Relaxed structures: In0.625Ga0.375As/InP on In0.5Ga0.5As(001)

Each layer is strained to the substrate's lattice, and an alloy is one quasirandom cell.

Bulk In0.625Ga0.375As, strained in its (001) plane (In0.625Ga0.375As), relaxed in r2SCAN+rVV10:
{"group": "Pm", "cell": {"a": 8.3, "b": 8.3, "c": 11.964, "beta": 90.0}, "sites": [["As", "1a", 0.2491, 0, 0.6735], ["As", "1a", 0.2639, 0, 0.1773], ["As", "1a", 0.7378, 0, 0.182], ["As", "1a", 0.7491, 0, 0.6875], ["As", "1b", 0.2496, 0.5, 0.1876], ["As", "1b", 0.2625, 0.5, 0.6826], ["As", "1b", 0.7372, 0.5, 0.6967], ["As", "1b", 0.7502, 0.5, 0.1921], ["As", "2c", 0.5018, 0.2502, 0.4544], ["As", "2c", 0.5112, 0.2375, 0.9352], ["As", "2c", 0.9881, 0.2501, 0.9254], ["As", "2c", 0.9992, 0.237, 0.4449], ["Ga", "1a", 0.5034, 0, 0.5672], ["Ga", "1a", 0.5053, 0, 0.0574], ["Ga", "1a", 0.9953, 0, 0.5661], ["Ga", "1b", 0.5046, 0.5, 0.5684], ["Ga", "2c", 0.7452, 0.2458, 0.8085], ["In", "1a", 0.9968, 0, 0.0574], ["In", "1b", 0.5038, 0.5, 0.0584], ["In", "1b", 0.9952, 0.5, 0.567], ["In", "1b", 0.9958, 0.5, 0.0578], ["In", "2c", 0.2539, 0.2454, 0.8083], ["In", "2c", 0.2551, 0.2452, 0.3165], ["In", "2c", 0.7457, 0.2452, 0.3174]]}

Bulk InP, strained in its (001) plane (InP), relaxed in r2SCAN+rVV10:
{"group": "I-4m2", "cell": {"a": 4.15, "c": 5.9}, "sites": [["In", "2d", 0, 0.5, 0.75], ["P", "2b", 0, 0, 0.5]]}

A superlattice of the two layers (24 As, 7 Ga, 41 In and 24 P atoms), relaxed in r2SCAN:
96
Lattice="8.3 0 0 0 8.3 0 0 0 35.6445" pbc="T T T"
In 0.01 0 0.747
In 4.139 0 0.75
In 0.013 4.15 0.747
Ga 4.143 4.15 0.7
As 2.197 4.15 2.196
As 6.108 4.15 2.155
As 2.074 0 2.331
As 6.226 0 2.29
In 2.12 2.118 3.839
In 6.183 2.119 3.784
In 2.12 6.182 3.839
In 6.183 6.181 3.784
As 8.275 2.184 5.327
As 8.275 6.116 5.327
As 4.181 2.073 5.448
As 4.181 6.227 5.448
Ga 4.196 0 6.803
In 8.254 0 6.779
Ga 4.183 4.15 6.785
Ga 8.253 4.15 6.77
As 2.067 4.15 8.041
As 2.178 0 8.154
As 6.217 4.15 8.216
As 6.119 0 8.331
In 2.11 2.116 9.651
Ga 6.183 2.114 9.651
In 2.11 6.184 9.651
Ga 6.183 6.186 9.651
As 8.198 2.077 11.035
As 8.198 6.223 11.035
As 4.248 2.187 11.163
As 4.248 6.113 11.163
In 4.192 0 12.61
In 8.252 0 12.601
In 8.265 4.15 12.607
Ga 4.205 4.15 12.636
As 2.174 4.15 14.029
As 2.07 0 14.116
As 6.141 4.15 14.128
As 6.225 0 14.216
In 2.096 2.099 15.659
In 6.209 2.099 15.733
In 2.096 6.201 15.659
In 6.209 6.201 15.733
As 0.023 2.099 17.243
As 0.023 6.201 17.243
As 4.131 2.078 17.283
As 4.131 6.222 17.283
In 0.011 0 18.794
In 4.141 0 18.843
In 0.012 4.15 18.841
In 4.141 4.15 18.85
P 2.063 0 20.301
P 6.239 0 20.28
P 2.073 4.15 20.32
P 6.229 4.15 20.298
In 2.072 2.07 21.777
In 6.23 2.07 21.762
In 2.072 6.23 21.777
In 6.23 6.23 21.762
P 4.155 2.073 23.232
P 8.297 2.074 23.239
P 4.155 6.227 23.232
P 8.297 6.226 23.239
In -0.001 0 24.704
In 4.153 0 24.702
In -0.001 4.15 24.704
In 4.153 4.15 24.701
P 2.076 0 26.165
P 6.226 0 26.168
P 2.075 4.15 26.169
P 6.227 4.15 26.172
In 2.072 2.072 27.635
In 6.229 2.072 27.636
In 2.073 6.228 27.635
In 6.229 6.228 27.636
P 0.001 2.064 29.11
P 4.151 2.071 29.094
P 0.001 6.236 29.11
P 4.151 6.229 29.094
In -0.001 0 30.603
In 4.152 0 30.564
In 4.152 4.15 30.551
In 8.299 4.15 30.558
P 2.078 4.15 32.011
P 6.223 4.15 32.019
P 2.096 0 32.053
P 6.205 0 32.06
In 2.096 2.094 33.496
In 6.205 2.094 33.508
In 2.096 6.206 33.496
In 6.205 6.206 33.508
P 0.006 2.075 34.932
P 0.006 6.225 34.932
P 4.144 2.168 35.012
P 4.144 6.132 35.012
